Relaxed crystal structures

La2MgO2Se2 (P-4m2), relaxed in HSE06:
{"group": "P-4m2", "cell": {"a": 4.04, "c": 9.341}, "sites": [["La", "2g", 0, 0.5, 0.3686], ["Mg", "1a", 0, 0, 0], ["O", "1c", 0.5, 0.5, 0.5], ["O", "1d", 0, 0, 0.5], ["Se", "2g", 0, 0.5, 0.8245]]}
